Relaxed structures from a DFT study of CHF3 adsorbed on a free sheet of graphene

They can include metastable forms and reference structures, such as a clean host or a free molecule. Learned potentials proposed many of the starting structures, and made any amorphous part.

A slab (C51F3H), relaxed in r2SCAN+rVV10 with the first atom held:
55
Lattice="12.2736 0 0 -6.1368 10.6293 0 0 0 17" pbc="T T F"
C 0 0 5.001
C 2.455 0 4.991
C 4.91 0 5.008
C 7.365 0 5.021
C 9.819 0 5.018
C 0.001 1.417 5.006
C 2.455 1.417 4.997
C 4.91 1.417 5.011
C 7.365 1.417 5.021
C 9.82 1.417 5.019
C -1.227 2.125 5.016
C 1.228 2.125 5.005
C 3.682 2.125 5.007
C 6.137 2.125 5.019
C 8.592 2.125 5.023
C -1.227 3.542 5.021
C 1.228 3.542 5.015
C 3.683 3.542 5.016
C 6.137 3.542 5.023
C 8.592 3.542 5.025
C -2.454 4.251 5.024
C 0.001 4.251 5.021
C 2.455 4.251 5.019
C 4.91 4.251 5.022
C 7.365 4.251 5.025
C -2.454 5.668 5.025
C 0.001 5.668 5.024
C 2.455 5.668 5.023
C 4.91 5.668 5.024
C 7.365 5.668 5.024
C -3.682 6.376 5.023
C -1.227 6.377 5.024
C 1.228 6.377 5.024
C 3.682 6.377 5.023
C 6.137 6.377 5.023
C -3.682 7.794 5.015
C -1.226 7.794 5.02
C 1.228 7.794 5.023
C 3.682 7.794 5.022
C 6.137 7.794 5.017
C -4.909 8.503 5.009
C -2.454 8.503 5.012
C 0.001 8.503 5.02
C 2.455 8.503 5.022
C 4.91 8.503 5.017
C -4.909 9.921 4.996
C -2.454 9.921 5
C 0.001 9.92 5.017
C 2.455 9.92 5.021
C 4.91 9.92 5.012
H -3.672 9.52 7.684
F 1.371 0.536 8.023
F 3.541 0.547 8.02
C -3.676 10.431 8.287
F -3.673 10.138 9.591

A slab (C51F3H), relaxed in r2SCAN+rVV10 with the first atom held:
55
Lattice="12.2736 0 0 -6.1368 10.6293 0 0 0 17" pbc="T T F"
C 0 0 5.001
C 2.455 0 5.007
C 4.909 0 5.01
C 7.364 0 5.008
C 9.819 0 5.002
C 0 1.417 4.994
C 2.455 1.417 5.004
C 4.91 1.417 5.009
C 7.364 1.417 5.005
C 9.819 1.417 4.994
C -1.227 2.125 4.986
C 1.227 2.125 4.996
C 3.682 2.126 5.007
C 6.137 2.126 5.007
C 8.592 2.125 4.997
C -1.227 3.542 4.981
C 1.228 3.542 4.994
C 3.682 3.543 5.006
C 6.137 3.543 5.006
C 8.591 3.542 4.995
C -2.455 4.251 4.988
C 0 4.251 4.988
C 2.455 4.251 5.002
C 4.909 4.251 5.008
C 7.364 4.251 5.003
C -2.455 5.668 4.999
C 0.001 5.668 4.999
C 2.455 5.669 5.005
C 4.91 5.669 5.008
C 7.364 5.669 5.005
C -3.683 6.378 5.005
C -1.227 6.378 5.003
C 1.228 6.378 5.005
C 3.682 6.377 5.008
C 6.137 6.377 5.008
C -3.682 7.795 5.009
C -1.227 7.795 5.009
C 1.228 7.795 5.009
C 3.682 7.795 5.009
C 6.137 7.795 5.008
C -4.91 8.503 5.008
C -2.455 8.503 5.01
C 0 8.503 5.01
C 2.455 8.503 5.009
C 4.909 8.503 5.008
C -4.909 9.921 5.006
C -2.455 9.921 5.01
C 0 9.921 5.01
C 2.455 9.921 5.007
C 4.91 9.921 5.003
H -1.234 4.64 7.655
F -0.147 2.996 8.023
F 9.956 2.994 8.022
C -1.233 3.74 8.274
F -1.234 4.056 9.573

A slab (C51F3H), relaxed in r2SCAN+rVV10 with the first atom held:
55
Lattice="12.2736 0 0 -6.1368 10.6293 0 0 0 17" pbc="T T F"
C 0 0 5.001
C 2.455 0 5.014
C 4.91 0 5.011
C 7.365 0 4.994
C 9.819 0 4.989
C 0 1.417 5.006
C 2.455 1.417 5.015
C 4.91 1.417 5.013
C 7.365 1.417 5.002
C 9.819 1.417 4.998
C -1.227 2.126 5.006
C 1.228 2.126 5.013
C 3.683 2.126 5.016
C 6.138 2.126 5.011
C 8.592 2.125 5.004
C -1.227 3.543 5.014
C 1.228 3.543 5.016
C 3.683 3.543 5.018
C 6.137 3.543 5.016
C 8.592 3.543 5.013
C -2.454 4.252 5.016
C 0 4.252 5.016
C 2.455 4.252 5.017
C 4.91 4.252 5.018
C 7.365 4.252 5.017
C -2.454 5.669 5.019
C 0.001 5.669 5.016
C 2.455 5.669 5.014
C 4.91 5.669 5.016
C 7.365 5.669 5.018
C -3.682 6.378 5.019
C -1.227 6.378 5.017
C 1.228 6.378 5.012
C 3.682 6.378 5.011
C 6.137 6.378 5.016
C -3.682 7.795 5.017
C -1.227 7.795 5.015
C 1.228 7.795 5.003
C 3.682 7.795 5.001
C 6.137 7.795 5.011
C -4.909 8.504 5.013
C -2.454 8.504 5.016
C 0.001 8.504 5.007
C 2.455 8.504 4.994
C 4.909 8.504 5.002
C -4.909 9.921 5.009
C -2.454 9.921 5.015
C 0.001 9.921 5.003
C 2.455 9.921 4.986
C 4.91 9.921 4.995
F 8.598 0.569 8.017
F 1.408 9.298 8.021
F 3.579 9.336 8.024
C 2.482 9.945 8.49
H 2.48 9.949 9.582

A slab (C51F3H), relaxed in r2SCAN+rVV10 with the first atom held:
55
Lattice="12.2736 0 0 -6.1368 10.6293 0 0 0 17" pbc="T T F"
C 0 0 5.001
C 2.454 0 4.996
C 4.909 0 4.987
C 7.363 0 4.981
C 9.819 0 4.987
C 0 1.417 4.995
C 2.454 1.417 4.994
C 4.909 1.417 4.984
C 7.363 1.418 4.969
C 9.819 1.418 4.976
C -1.227 2.126 4.984
C 1.227 2.126 4.994
C 3.682 2.126 4.989
C 6.136 2.127 4.974
C 8.591 2.127 4.964
C -1.228 3.543 4.982
C 1.227 3.543 4.991
C 3.682 3.543 4.988
C 6.137 3.543 4.976
C 8.591 3.544 4.968
C -2.455 4.252 4.976
C -0.001 4.252 4.988
C 2.454 4.252 4.991
C 4.909 4.252 4.985
C 7.364 4.252 4.974
C -2.455 5.669 4.983
C 0 5.669 4.989
C 2.454 5.669 4.991
C 4.909 5.669 4.989
C 7.364 5.669 4.983
C -3.682 6.377 4.986
C -1.228 6.377 4.988
C 1.227 6.377 4.991
C 3.682 6.377 4.992
C 6.137 6.377 4.99
C -3.682 7.794 4.992
C -1.228 7.795 4.99
C 1.227 7.794 4.991
C 3.682 7.794 4.994
C 6.137 7.794 4.996
C -4.91 8.503 4.997
C -2.455 8.503 4.992
C -0.001 8.503 4.99
C 2.454 8.503 4.992
C 4.909 8.503 4.997
C -4.91 9.921 5
C -2.455 9.921 4.992
C -0.001 9.92 4.986
C 2.454 9.92 4.987
C 4.91 9.92 4.997
H 8.545 1.058 7.645
F 7.469 2.714 7.991
F 9.639 2.697 8.011
C 8.546 1.962 8.257
F 8.532 1.655 9.559
